Relaxed structures from a DFT study of these cases:
- MoCl5 adsorbed on a full inhibitor layer of butyltrihydroxysilane (bound by Si(nBu)(OH)3 → SiC4H11O3* + ½ H2; 5.4 per nm²) on bare W(110)
- the reaction [C4H10O3Si]H* + MoCl5 → [C4H10O3Si]MoCl4* + HCl at a full inhibitor layer of butyltrihydroxysilane (bound by Si(nBu)(OH)3 → SiC4H11O3* + ½ H2; 5.4 per nm²) on bare W(110)
- the reaction MoCl5 → MoCl4* + Cl* at a full inhibitor layer of butyltrihydroxysilane (bound by Si(nBu)(OH)3 → SiC4H11O3* + ½ H2; 5.4 per nm²) on bare W(110)
- MoCl5 adsorbed on a full inhibitor layer of butyltrihydroxysilane (bound by Si(nBu)(OH)3 → SiC4H11O3* + ½ H2; 5.4 per nm²), less one molecule per cell, on bare W(110)
- the reaction [C4H10O3Si]H* + MoCl5 → [C4H10O3Si]MoCl4* + HCl at a full inhibitor layer of butyltrihydroxysilane (bound by Si(nBu)(OH)3 → SiC4H11O3* + ½ H2; 5.4 per nm²), less one molecule per cell, on bare W(110)

They can include metastable forms and reference structures, such as a clean host or a free molecule. Learned potentials proposed many of the starting structures, and made any amorphous part.

A slab (C32Cl5H88MoO24Si8W84, net moment 1.8 μB), relaxed in r2SCAN+rVV10 with the first 42 atoms held:
242
Lattice="12.9382 0 0 -5.9863 11.47 0 0 0 32.5" pbc="T T F"
W 3.862 0.273 6
W 11.586 0.819 6
W 6.373 1.365 6
W 1.159 1.912 6
W 8.883 2.458 6
W 3.669 3.004 6
W -1.545 3.55 6
W 6.179 4.096 6
W 0.965 4.643 6
W 8.69 5.189 6
W 3.476 5.735 6
W -1.738 6.281 6
W 5.986 6.827 6
W 0.772 7.374 6
W 8.497 7.92 6
W 3.283 8.466 6
W -1.931 9.012 6
W 5.793 9.558 6
W 0.579 10.104 6
W -4.635 10.651 6
W 3.09 11.197 6
W 0 0 8.235
W 7.724 0.546 8.235
W 2.51 1.092 8.235
W 10.235 1.639 8.235
W 5.021 2.185 8.235
W -0.193 2.731 8.235
W 7.531 3.277 8.235
W 2.317 3.823 8.235
W 10.042 4.37 8.235
W 4.828 4.916 8.235
W -0.386 5.462 8.235
W 7.338 6.008 8.235
W 2.124 6.554 8.235
W -3.09 7.101 8.235
W 4.635 7.647 8.235
W -0.579 8.193 8.235
W 7.145 8.739 8.235
W 1.931 9.285 8.235
W -3.283 9.832 8.235
W 4.441 10.378 8.235
W -0.772 10.924 8.235
W 3.279 8.475 10.434
W 3.855 0.246 10.472
W 11.594 0.829 10.458
W 6.385 1.363 10.467
W 1.171 1.913 10.465
W 8.888 2.471 10.46
W 3.67 2.99 10.457
W -1.539 3.562 10.465
W 6.186 4.096 10.468
W 0.966 4.644 10.467
W 8.688 5.185 10.472
W 3.478 5.731 10.453
W -1.745 6.284 10.481
W 5.985 6.824 10.455
W 0.759 7.375 10.46
W 8.5 7.925 10.497
W -1.943 9.002 10.486
W 5.794 9.561 10.461
W 0.569 10.1 10.463
W -4.626 10.649 10.482
W 3.092 11.206 10.468
W 7.768 0.567 12.628
W 5.026 2.132 12.609
W -0.149 2.728 12.637
W 4.833 4.883 12.625
W 2.13 6.579 12.607
W 4.599 7.654 12.638
W 7.092 8.772 12.646
W 1.924 9.294 12.648
W 4.429 10.417 12.631
W -5.983 11.466 12.639
W 2.514 1.097 12.689
W 10.273 1.675 12.657
W 7.513 3.301 12.711
W 2.333 3.838 12.686
W 10.049 4.372 12.653
W -0.348 5.446 12.691
W 7.265 6.024 12.68
W -3.116 7.096 12.7
W -0.589 8.155 12.673
W -0.759 10.877 12.651
W -3.301 9.814 12.819
O 4.524 7.506 14.685
O 1.949 9.389 14.702
O 2.474 1.31 14.792
O -0.097 2.52 14.825
O 7.285 3.207 14.803
O 2.393 4.031 14.806
O 7.042 6.254 14.757
O 2.231 6.656 14.771
O -3.485 9.774 14.84
O 10.415 1.754 14.852
O 4.956 2.025 14.863
O 10.074 4.281 14.867
O 4.856 4.627 14.888
O 0.042 5.335 14.857
H 8.386 6.802 14.896
H 3.191 6.992 14.949
O -0.375 8.242 14.913
O 4.173 10.523 14.896
O -0.453 10.786 14.88
O 8.01 0.716 14.974
H 7.738 1.693 15.034
H 3.965 1.929 15.006
H -1.051 2.223 15.007
H 3.858 4.383 14.986
O -3.523 6.84 14.96
O 6.75 8.772 14.954
H 3.405 9.864 14.977
H -5.096 10.723 14.967
O -5.757 11.459 14.954
H 10.08 3.305 15.093
H 6.156 9.533 15.083
H 5.581 0.22 15.237
Si 0.998 1.421 15.442
Si 5.812 3.366 15.44
Si 1.592 5.288 15.445
Si 5.978 7.319 15.373
H -1.232 8.222 15.382
Si 0.537 9.548 15.439
Si 9.596 0.518 15.496
H -0.649 5.651 15.517
Si 9.783 5.528 15.895
H 3.298 0.387 16.134
Si -3.252 9.786 16.429
O -1.7 5.934 16.527
H -1.719 6.829 16.914
O -2.11 8.637 16.905
O -2.595 11.223 16.867
H 7.643 5.4 17.021
H 3.643 3.011 17.156
C 5.685 7.065 17.177
C 9.769 0.36 17.331
C 1.056 1.65 17.278
C 5.799 3.195 17.273
H -0.358 3.296 17.349
C 8.66 5.116 17.283
C 1.765 5.407 17.293
H 5.211 6.076 17.252
H 3.862 8.238 17.266
C 0.787 9.653 17.277
H 7.379 10.054 17.318
H 8.643 4.022 17.353
H 2.682 6.001 17.43
H 7.945 8.403 17.403
H 10.826 0.083 17.472
H 7.138 0.276 17.537
H 1.99 2.176 17.5
H 6.17 2.176 17.451
H 1.842 9.407 17.451
H 0.241 6.9 17.642
C -4.682 9.44 17.551
H 3.242 10.927 17.636
H -0.546 11.327 17.607
H 2.005 4.419 17.691
H -1.596 8.971 17.653
H 1.186 0.676 17.752
H 11.932 1.753 17.848
H 6.499 3.855 17.779
H 6.61 6.981 17.752
C 4.785 8.103 17.847
H 0.261 8.841 17.786
H 5.286 9.08 17.847
C -0.121 2.387 17.916
C 4.401 3.341 17.878
C 0.45 11.004 17.923
H 9.976 2.411 18.022
H 4.207 4.403 18.051
C 0.638 6.009 18.138
H 8.362 1.764 18.225
H -0.187 5.297 18.167
C 9.425 1.503 18.294
C 9.075 5.703 18.64
H 9.151 6.797 18.581
H 10.082 5.352 18.896
H 4.262 1.51 18.988
C -4.267 9.651 19.016
C 4.218 2.587 19.19
H -3.944 10.687 19.165
H 3.819 6.815 19.275
C 4.447 7.715 19.28
H -3.391 9.032 19.252
C 0.112 2.756 19.382
H 0.869 3.545 19.446
H 2.886 9.187 19.5
C 0.485 10.987 19.451
H 3.215 2.79 19.579
H 7.129 5.753 19.581
C 1.005 6.378 19.572
H 1.545 7.33 19.59
C 9.767 1.116 19.731
H 7.972 4.232 19.729
H -0.74 9.209 19.738
H 6.481 0.547 19.819
H 10.828 0.85 19.765
H -0.81 3.196 19.777
C 8.119 5.315 19.762
H 5.363 7.426 19.801
H 6.673 9.886 19.766
H 1.413 10.528 19.8
H -1.642 10.737 19.77
H 6.258 2.738 19.918
H 7.307 8.261 19.915
H 9.227 0.201 19.984
H 1.565 1.28 20.044
H 1.69 5.64 20.001
H -1.014 7.09 19.977
C 3.763 8.83 20.046
C 7.576 9.318 20.02
H -0.104 0.725 20.141
C -0.704 10.257 20.056
C 5.241 2.977 20.241
H 4.438 9.68 20.173
C 0.544 1.596 20.268
H 5.207 4.051 20.447
C -0.243 6.464 20.441
H 9.952 3.132 20.514
H -0.679 5.471 20.581
C 9.471 2.184 20.769
H 8.399 2.37 20.864
H 3.435 8.504 21.033
C 8.624 5.721 21.137
H -0.653 10.239 21.145
H 5.061 2.471 21.189
H 8.71 6.807 21.222
H 0.52 1.88 21.32
H 9.612 5.298 21.332
H -0.016 6.87 21.426
C -4.95 9.606 21.456
H -4.729 10.666 21.597
H -4.05 9.047 21.726
H 9.835 1.884 21.752
H 7.948 5.383 21.923
Cl 2.532 4.038 22.17
H 7.203 9.327 22.159
Cl 5.421 6.781 22.5
Cl 2.224 7.18 23.002
Mo 3.813 5.456 23.424
Cl 5.427 3.76 23.702
Cl 3.439 5.579 25.62

A slab (C32Cl5H88MoO24Si8W84, net moment 1.8 μB), relaxed in r2SCAN+rVV10 with the first 42 atoms held:
242
Lattice="12.9382 0 0 -5.9863 11.47 0 0 0 32.5" pbc="T T F"
W 3.862 0.273 6
W 11.586 0.819 6
W 6.373 1.365 6
W 1.159 1.912 6
W 8.883 2.458 6
W 3.669 3.004 6
W -1.545 3.55 6
W 6.179 4.096 6
W 0.965 4.643 6
W 8.69 5.189 6
W 3.476 5.735 6
W -1.738 6.281 6
W 5.986 6.827 6
W 0.772 7.374 6
W 8.497 7.92 6
W 3.283 8.466 6
W -1.931 9.012 6
W 5.793 9.558 6
W 0.579 10.104 6
W -4.635 10.651 6
W 3.09 11.197 6
W 0 0 8.235
W 7.724 0.546 8.235
W 2.51 1.092 8.235
W 10.235 1.639 8.235
W 5.021 2.185 8.235
W -0.193 2.731 8.235
W 7.531 3.277 8.235
W 2.317 3.823 8.235
W 10.042 4.37 8.235
W 4.828 4.916 8.235
W -0.386 5.462 8.235
W 7.338 6.008 8.235
W 2.124 6.554 8.235
W -3.09 7.101 8.235
W 4.635 7.647 8.235
W -0.579 8.193 8.235
W 7.145 8.739 8.235
W 1.931 9.285 8.235
W -3.283 9.832 8.235
W 4.441 10.378 8.235
W -0.772 10.924 8.235
W 5.986 6.825 10.45
W 3.28 8.476 10.434
W 5.79 9.562 10.449
W 3.856 0.248 10.478
W 11.592 0.828 10.455
W 6.378 1.36 10.47
W 1.17 1.912 10.467
W 8.885 2.469 10.459
W 3.666 2.988 10.462
W -1.538 3.563 10.464
W 6.184 4.093 10.468
W 0.968 4.645 10.469
W 8.689 5.183 10.468
W 3.481 5.734 10.453
W -1.742 6.284 10.481
W 0.764 7.379 10.461
W 8.503 7.921 10.488
W -1.94 9.007 10.493
W 0.566 10.104 10.471
W -4.624 10.65 10.479
W 3.087 11.205 10.468
W 12.918 0 12.633
W 7.756 0.561 12.638
W 10.265 1.678 12.648
W 5.003 2.131 12.618
W -0.155 2.735 12.638
W 4.838 4.898 12.623
W 2.156 6.586 12.605
W 7.101 8.773 12.615
W 4.42 10.412 12.63
W 2.49 1.082 12.704
W 7.507 3.297 12.707
W 2.336 3.834 12.687
W 10.054 4.37 12.652
W -0.335 5.446 12.688
W 7.274 6.017 12.665
W -3.11 7.082 12.697
W 4.625 7.664 12.654
W -0.577 8.152 12.67
W 1.926 9.295 12.662
W -0.758 10.884 12.692
W -3.295 9.81 12.79
O 7.077 6.229 14.745
O 4.644 7.605 14.698
O 1.94 9.367 14.705
O 2.359 1.251 14.804
O 10.391 1.764 14.837
O 4.906 2.099 14.828
O -0.125 2.554 14.833
O 7.278 3.21 14.789
O 2.419 4.027 14.807
O 2.29 6.659 14.778
O 12.896 0.062 14.924
O 8.006 0.703 14.941
O 10.099 4.263 14.869
O 4.877 4.677 14.893
O 0.086 5.35 14.86
H 8.372 6.667 14.875
O -0.358 8.167 14.918
O 6.97 8.802 14.898
O -3.536 9.589 14.88
O 4.174 10.539 14.863
O -0.402 10.766 14.9
H 7.698 1.659 15.034
H 3.938 2.048 15.014
H -1.086 2.267 14.988
H 3.886 4.422 14.983
O -3.516 6.791 14.955
H 3.217 7.005 14.981
H 7.968 8.899 15.023
H 3.456 9.848 14.986
H 10.079 3.278 15.081
H 6.933 10.602 15.222
H -1.232 8.133 15.341
Si 0.879 1.368 15.442
Si 5.81 3.388 15.428
Si 1.633 5.29 15.448
Si 6.109 7.402 15.351
Si 9.585 0.517 15.476
H -0.602 5.663 15.52
Si 0.534 9.496 15.455
H -1.074 11.128 15.533
H 3.162 0.456 15.937
Si 9.819 5.504 15.902
Si -3.186 9.839 16.423
O -1.667 5.926 16.536
O -2.394 11.28 16.565
H 7.675 5.33 17.015
H -1.686 6.803 16.954
O -2.083 8.702 16.968
H 3.664 2.984 17.205
H 5.402 6.153 17.229
C 5.86 7.153 17.164
C 9.752 0.336 17.309
C 1.054 1.681 17.259
H 1.835 2.453 17.27
C 5.821 3.154 17.255
C 8.7 5.092 17.294
C 1.822 5.434 17.293
H 4.037 8.32 17.267
C 0.8 9.563 17.296
H 10.799 0.027 17.44
H 6.177 2.119 17.365
H -0.646 2.999 17.424
H 8.723 4.002 17.403
H 2.703 6.084 17.414
H 1.86 9.318 17.444
H 7.503 10.359 17.396
H 7.918 8.668 17.462
H 7.145 0.183 17.631
C -4.608 9.672 17.602
H 3.202 10.913 17.6
H 2.132 4.468 17.696
H 0.236 6.848 17.691
H 6.795 7.067 17.722
H -0.525 11.231 17.727
H 1.505 0.836 17.781
H 6.551 3.773 17.773
H 0.28 8.736 17.783
H -1.674 8.959 17.806
C 4.447 3.288 17.911
C 4.949 8.161 17.86
H 5.446 9.138 17.906
C -0.165 2.208 18.014
H 10.026 2.366 18.02
C 0.474 10.888 18.003
H 12.039 1.406 18.112
H 4.267 4.346 18.131
H 8.387 1.775 18.208
H -0.113 5.219 18.195
C 0.68 5.967 18.163
C 9.44 1.477 18.283
H 9.115 6.835 18.537
C 9.082 5.739 18.633
H 4.322 1.413 18.945
H -2.838 5.437 18.905
C -4.164 9.82 19.064
C 4.302 2.481 19.197
H 3.951 6.822 19.217
H -3.732 10.815 19.226
H 0.91 3.538 19.327
C 4.576 7.722 19.27
H -3.359 9.107 19.285
C 0.152 2.752 19.408
H 3.029 9.203 19.447
C 0.549 10.805 19.529
H 3.318 2.681 19.634
H 7.138 5.764 19.576
C 1.078 6.332 19.589
H 1.597 7.297 19.594
C 9.757 1.075 19.722
H -0.763 9.078 19.729
H 10.805 0.756 19.765
H 6.371 2.546 19.845
H -0.747 3.239 19.798
H 8.018 4.268 19.763
C 8.137 5.355 19.766
H 5.477 7.42 19.81
H 1.467 10.298 19.834
H 6.817 10.253 19.831
H 6.589 0.345 19.942
H 7.273 8.566 19.944
H -1.568 10.647 19.949
H 9.173 0.188 19.977
H 1.798 5.608 19.982
C 3.864 8.817 20.038
H 1.554 1.234 20.084
H -0.935 6.997 20.094
C 7.654 9.586 20.069
C -0.648 10.09 20.135
C 5.377 2.807 20.218
H 4.54 9.653 20.235
C 0.626 1.71 20.407
H 10.019 3.093 20.485
H 5.383 3.872 20.459
C -0.132 6.38 20.512
H -0.12 0.927 20.553
H -0.542 5.378 20.659
C 9.51 2.164 20.754
H 8.446 2.387 20.857
H 3.472 8.467 20.993
C 8.639 5.811 21.127
H 5.219 2.279 21.158
H 8.722 6.9 21.171
H -0.543 9.968 21.214
H 9.629 5.396 21.335
H 0.823 2.166 21.378
H 0.133 6.778 21.491
C -4.833 9.797 21.506
H 9.872 1.861 21.737
H -4.474 10.816 21.663
H -4.016 9.118 21.764
H 7.964 5.499 21.924
Cl 2.868 4.228 22.086
H 7.293 9.612 22.209
Cl 5.587 7.149 22.587
Cl 2.366 7.283 23.107
Mo 4.078 5.652 23.405
Cl 5.81 4.047 23.527
Cl 3.736 5.594 25.608

A slab (C32H88O24Si8W84), relaxed in r2SCAN+rVV10 with the first 42 atoms held:
236
Lattice="12.9382 0 0 -5.9863 11.47 0 0 0 30" pbc="T T F"
W 3.862 0.273 6
W 11.586 0.819 6
W 6.373 1.365 6
W 1.159 1.912 6
W 8.883 2.458 6
W 3.669 3.004 6
W -1.545 3.55 6
W 6.179 4.096 6
W 0.965 4.643 6
W 8.69 5.189 6
W 3.476 5.735 6
W -1.738 6.281 6
W 5.986 6.827 6
W 0.772 7.374 6
W 8.497 7.92 6
W 3.283 8.466 6
W -1.931 9.012 6
W 5.793 9.558 6
W 0.579 10.104 6
W -4.635 10.651 6
W 3.09 11.197 6
W 0 0 8.235
W 7.724 0.546 8.235
W 2.51 1.092 8.235
W 10.235 1.639 8.235
W 5.021 2.185 8.235
W -0.193 2.731 8.235
W 7.531 3.277 8.235
W 2.317 3.823 8.235
W 10.042 4.37 8.235
W 4.828 4.916 8.235
W -0.386 5.462 8.235
W 7.338 6.008 8.235
W 2.124 6.554 8.235
W -3.09 7.101 8.235
W 4.635 7.647 8.235
W -0.579 8.193 8.235
W 7.145 8.739 8.235
W 1.931 9.285 8.235
W -3.283 9.832 8.235
W 4.441 10.378 8.235
W -0.772 10.924 8.235
W 3.281 8.475 10.438
W 3.856 0.25 10.478
W 11.592 0.828 10.456
W 6.379 1.362 10.47
W 1.17 1.912 10.467
W 8.885 2.469 10.461
W 3.667 2.989 10.464
W -1.539 3.563 10.464
W 6.184 4.094 10.471
W 0.968 4.645 10.471
W 8.688 5.183 10.469
W 3.481 5.734 10.455
W -1.743 6.283 10.48
W 5.986 6.824 10.453
W 0.764 7.378 10.46
W 8.502 7.919 10.489
W -1.941 9.007 10.491
W 5.79 9.561 10.451
W 0.567 10.105 10.469
W -4.624 10.649 10.48
W 3.088 11.205 10.468
W 12.918 0.002 12.631
W 7.754 0.562 12.637
W 10.264 1.677 12.645
W 5.007 2.134 12.618
W -0.154 2.734 12.637
W 4.838 4.897 12.628
W 2.153 6.583 12.607
W 7.099 8.771 12.616
W 4.421 10.413 12.63
W 2.493 1.079 12.7
W 7.511 3.298 12.71
W 2.337 3.833 12.684
W 10.056 4.371 12.651
W -0.337 5.447 12.683
W 7.275 6.02 12.671
W -3.113 7.081 12.692
W 4.623 7.664 12.656
W -0.576 8.153 12.658
W 1.925 9.293 12.655
W -0.758 10.886 12.681
W -3.295 9.81 12.775
O 4.627 7.61 14.725
O 1.946 9.357 14.723
O 2.377 1.238 14.827
O 4.903 2.082 14.847
O -0.127 2.558 14.843
O 7.287 3.202 14.821
O 2.42 4.013 14.834
O 7.078 6.233 14.775
O 2.288 6.665 14.793
O 12.885 0.058 14.943
O 10.397 1.77 14.865
O 10.142 4.263 14.888
O 4.871 4.671 14.926
O 0.073 5.346 14.88
H 8.36 6.656 14.899
O -0.376 8.162 14.929
O 6.97 8.814 14.926
O -3.542 9.59 14.902
O 4.169 10.527 14.873
O -0.409 10.766 14.909
O 7.999 0.707 14.971
H 7.705 1.674 15.036
H 3.928 2.039 15.003
H -1.089 2.259 14.986
H 3.877 4.409 14.994
O -3.522 6.795 14.992
H 3.226 7.006 14.978
H 7.975 8.896 15.024
H 3.428 9.849 14.973
H 10.103 3.273 15.085
H -1.291 8.196 15.248
H 6.947 10.586 15.202
Si 6.102 7.413 15.343
Si 0.88 1.363 15.414
Si 5.807 3.376 15.42
Si 1.629 5.288 15.429
Si 0.527 9.491 15.43
Si 9.584 0.511 15.457
H -0.596 5.695 15.533
H -1.058 11.157 15.537
Si 9.846 5.506 15.904
H 3.157 0.462 15.954
Si -3.195 9.851 16.432
O -1.671 5.982 16.583
O -2.416 11.294 16.612
H -1.723 6.913 16.875
H 7.698 5.283 16.985
O -2.102 8.713 17.01
C 1.048 1.682 17.243
H 3.658 3.001 17.192
H 5.43 6.139 17.214
C 5.874 7.146 17.173
C 9.762 0.302 17.299
H 1.821 2.461 17.254
C 5.81 3.142 17.265
C 8.719 5.047 17.285
C 1.82 5.417 17.287
C 0.79 9.563 17.284
H 6.138 2.1 17.386
H -0.661 2.985 17.389
H 8.745 3.956 17.378
H 2.712 6.054 17.405
H 4.04 8.277 17.391
H 1.849 9.316 17.433
H 7.491 10.369 17.399
H 4.825 11.464 17.418
H 7.135 0.187 17.536
H 7.909 8.678 17.482
C -4.621 9.684 17.616
H 3.211 10.875 17.578
H 2.123 4.439 17.666
H 6.831 7.051 17.695
H -1.58 9.046 17.749
H -0.53 11.239 17.697
H 1.5 0.839 17.765
H 6.552 3.754 17.776
H 0.268 6.85 17.756
H 0.265 8.744 17.784
C 4.432 3.321 17.898
C 4.977 8.112 17.942
C -0.18 2.2 17.986
H 10.022 2.327 18.024
H 5.457 9.096 18.01
C 0.478 10.906 17.956
H 12.028 1.394 18.078
H 4.26 4.39 18.066
H 8.395 1.715 18.23
H -0.109 5.221 18.216
C 0.705 5.947 18.186
C 9.452 1.428 18.287
H 9.099 6.784 18.54
C 9.063 5.689 18.632
H 10.074 5.388 18.934
H 4.298 1.494 19.011
C -4.176 9.844 19.073
C 4.223 2.57 19.209
H -3.739 10.838 19.227
H 0.867 3.551 19.284
H 4.051 6.695 19.265
C 4.657 7.606 19.346
H -3.374 9.129 19.297
C 0.117 2.76 19.377
H 7.079 5.665 19.463
C 0.595 10.882 19.48
H 3.2 2.748 19.558
C 1.15 6.264 19.611
H 1.723 7.198 19.607
C 9.794 1.026 19.719
C 8.079 5.307 19.73
H 3.058 9.016 19.688
H 10.853 0.748 19.755
H -0.788 3.244 19.759
H 8.004 4.217 19.765
H 5.586 7.298 19.84
H -0.693 9.155 19.787
H 6.811 10.304 19.84
H 1.526 10.387 19.772
H 6.645 0.439 19.854
H 7.243 8.611 19.938
H -1.515 10.716 19.94
H 9.244 0.116 19.972
H 6.234 2.772 19.997
H 1.841 5.49 19.967
H 1.518 1.246 20.058
C 7.638 9.624 20.075
C -0.583 10.184 20.145
H -0.808 7.031 20.159
C 3.945 8.639 20.202
C 5.205 2.973 20.3
C 0.604 1.739 20.393
H 4.594 9.495 20.399
H 9.994 3.044 20.495
H 5.132 4.043 20.517
H -0.143 0.964 20.573
C -0.032 6.375 20.567
H -0.493 5.397 20.723
C 9.509 2.099 20.757
H 8.437 2.293 20.841
C 8.481 5.84 21.097
H 8.566 6.93 21.081
H 5.019 2.427 21.228
H 3.624 8.229 21.162
H -0.465 10.121 21.229
H 0.823 2.214 21.352
H 9.452 5.44 21.401
H 0.259 6.772 21.541
C -4.854 9.817 21.517
H 9.868 1.804 21.746
H -4.508 10.839 21.687
H -4.026 9.146 21.763
H 7.754 5.574 21.866
H 7.274 9.616 22.221

A slab (C32Cl4H87MoO24Si8W84, net moment 2 μB), relaxed in r2SCAN+rVV10 with the first 42 atoms held:
240
Lattice="12.9382 0 0 -5.9863 11.47 0 0 0 32.5" pbc="T T F"
W 3.862 0.273 6
W 11.586 0.819 6
W 6.373 1.365 6
W 1.159 1.912 6
W 8.883 2.458 6
W 3.669 3.004 6
W -1.545 3.55 6
W 6.179 4.096 6
W 0.965 4.643 6
W 8.69 5.189 6
W 3.476 5.735 6
W -1.738 6.281 6
W 5.986 6.827 6
W 0.772 7.374 6
W 8.497 7.92 6
W 3.283 8.466 6
W -1.931 9.012 6
W 5.793 9.558 6
W 0.579 10.104 6
W -4.635 10.651 6
W 3.09 11.197 6
W 0 0 8.235
W 7.724 0.546 8.235
W 2.51 1.092 8.235
W 10.235 1.639 8.235
W 5.021 2.185 8.235
W -0.193 2.731 8.235
W 7.531 3.277 8.235
W 2.317 3.823 8.235
W 10.042 4.37 8.235
W 4.828 4.916 8.235
W -0.386 5.462 8.235
W 7.338 6.008 8.235
W 2.124 6.554 8.235
W -3.09 7.101 8.235
W 4.635 7.647 8.235
W -0.579 8.193 8.235
W 7.145 8.739 8.235
W 1.931 9.285 8.235
W -3.283 9.832 8.235
W 4.441 10.378 8.235
W -0.772 10.924 8.235
W 3.672 2.985 10.45
W 3.477 5.734 10.445
W 3.272 8.48 10.441
W 3.858 0.237 10.477
W 11.592 0.825 10.455
W 6.387 1.374 10.455
W 1.171 1.903 10.459
W 8.888 2.469 10.461
W -1.542 3.562 10.463
W 6.187 4.098 10.464
W 0.962 4.645 10.455
W 8.691 5.187 10.474
W -1.743 6.291 10.491
W 5.987 6.827 10.454
W 0.759 7.381 10.466
W 8.507 7.928 10.509
W -1.95 8.99 10.487
W 5.795 9.561 10.46
W 0.565 10.101 10.468
W -4.623 10.643 10.493
W 3.089 11.204 10.468
W 7.738 0.557 12.632
W 5.013 2.124 12.613
W -0.154 2.713 12.624
W 2.332 3.824 12.644
W 4.833 4.889 12.608
W 2.138 6.575 12.6
W 4.596 7.654 12.634
W 4.426 10.423 12.632
W -0.779 10.891 12.586
W 6.956 11.451 12.642
W 2.516 1.096 12.716
W 10.27 1.678 12.651
W 7.507 3.308 12.701
W 10.054 4.369 12.661
W -0.337 5.44 12.679
W 7.27 6.022 12.683
W -3.108 7.102 12.725
W -0.573 8.181 12.708
W 7.101 8.766 12.654
W 1.926 9.3 12.692
W -3.281 9.826 12.888
O 2.405 3.969 14.705
O 4.517 7.511 14.676
O 2.057 9.311 14.73
O 2.44 1.309 14.755
O -0.101 2.485 14.799
O 7.236 3.198 14.764
O 4.814 4.636 14.824
O 0.072 5.279 14.803
O 7.029 6.211 14.764
O 2.251 6.582 14.783
O 7.957 0.77 14.859
H 7.675 1.762 14.942
O 10.385 1.752 14.864
O 4.937 2.035 14.868
O 10.147 4.265 14.879
H 3.819 4.35 14.896
O -0.309 8.234 14.876
O 6.763 8.738 14.901
O 4.172 10.56 14.882
H -5.013 10.711 14.941
O -5.746 11.391 14.896
H -1.051 2.21 15.003
H 8.377 6.659 14.954
O 9.407 6.759 15.007
H 3.206 6.937 14.953
H 3.43 9.855 14.977
O -3.419 9.963 14.965
H 3.991 1.802 15.097
H 10.13 3.283 15.1
H 6.219 9.529 15.061
H -1.173 8.354 15.338
Si 0.976 1.357 15.419
Si 5.757 3.382 15.423
Si 1.603 5.187 15.406
Si 5.973 7.303 15.353
Si 9.517 0.531 15.465
H -0.591 5.703 15.469
H 0.469 11.38 15.616
Si 0.8 9.185 15.735
Si 9.955 5.509 15.935
O 0.014 10.598 15.963
O -1.513 6.053 16.43
H -1.625 7.024 16.609
Si -3.196 9.747 16.565
O -2.052 8.545 16.73
H 7.376 9.904 17.043
H 4.996 6.146 17.128
C 5.679 7.004 17.146
H 2.045 7.648 17.098
H 7.907 8.245 17.057
C 0.874 1.502 17.239
C 6.034 3.536 17.223
H 6.76 4.354 17.226
C 1.889 5.036 17.23
C 9.328 0.241 17.275
H -0.969 2.631 17.316
H 8.669 4.016 17.349
H 2.442 4.092 17.307
C 1.226 8.332 17.331
H 2.471 11.042 17.285
H 2.647 5.802 17.449
C -4.776 9.242 17.418
H 11.76 0.903 17.497
H 6.624 2.645 17.475
C 9.103 5.01 17.485
O -2.67 10.957 17.543
H 1.539 2.308 17.557
H 6.587 6.618 17.612
H 0.373 7.683 17.554
H 4.101 8.395 17.64
H 4.179 11.066 17.571
H 1.314 0.613 17.689
H 8.263 5.68 17.687
H -1.672 8.633 17.66
C -0.534 1.739 17.788
C 5.075 8.087 18.037
H 5.698 8.985 18.027
H 4.38 4.618 18.134
H 8.135 1.786 18.219
H 0.162 4.225 18.241
H 9.858 2.077 18.319
H 0.246 5.957 18.334
C 9.1 1.293 18.368
C 5.046 3.782 18.355
C 0.858 5.056 18.362
H 4.41 2.913 18.501
H 2.551 9.559 18.501
H -2.105 4.266 18.569
C 1.556 9.13 18.6
C 10.033 5 18.712
H 0.866 9.967 18.688
H -2.394 5.961 18.816
C -4.805 9.24 18.947
H 7.589 7.214 19.188
C -0.588 1.901 19.31
H -3.626 7.479 19.26
H 7.181 9.634 19.301
Cl 5.848 0.655 19.399
H 6.404 5.009 19.447
H -4.084 9.957 19.386
Mo -2.174 11.153 19.421
H 4.098 6.858 19.49
C 4.916 7.583 19.472
Cl -1.467 8.808 19.489
H 11.389 2.342 19.584
H 0.178 2.613 19.617
C 5.829 4.094 19.629
C 8.354 7.883 19.585
C 9.111 0.59 19.728
H 2.168 4.044 19.724
C 1.584 4.964 19.7
H 2.316 5.773 19.731
H 2.34 11.306 19.707
H 5.97 11.272 19.651
H 10.05 0.042 19.811
Cl 2.773 1.749 19.768
H 6.573 3.306 19.772
H 5.8 7.011 19.757
H 0.694 7.6 19.833
H 8.825 3.691 19.889
H 2.424 7.7 19.949
C 1.521 8.304 19.888
C 9.257 4.688 19.979
H 8.406 5.367 20.042
H 0.651 0.307 20.102
C 12.546 0.61 20.087
H 3.908 9.364 20.189
C 4.692 8.678 20.5
H 5.599 9.264 20.649
H 4.246 5.013 20.806
C 5.016 4.246 20.905
C 0.701 5.041 20.934
H 0.027 5.9 20.9
C 8.926 1.428 20.982
H 7.988 1.987 20.967
H 0.09 4.146 21.044
H 12.231 0.725 21.127
H 9.744 2.133 21.133
C 8.287 7.904 21.107
H 4.52 3.312 21.168
H -2.024 4.097 21.25
C 1.376 9.118 21.168
H 0.463 9.713 21.159
C 10.079 4.799 21.25
H 2.214 9.798 21.327
H -2.444 5.804 21.36
H 8.138 6.903 21.514
H -3.733 8.307 21.53
H 4.407 8.264 21.469
H 7.464 8.528 21.459
Cl -2.688 10.764 21.645
H 5.664 4.533 21.737
H 1.309 5.129 21.837
H 8.895 0.774 21.856
H 1.33 8.455 22.035
H 9.47 4.589 22.132
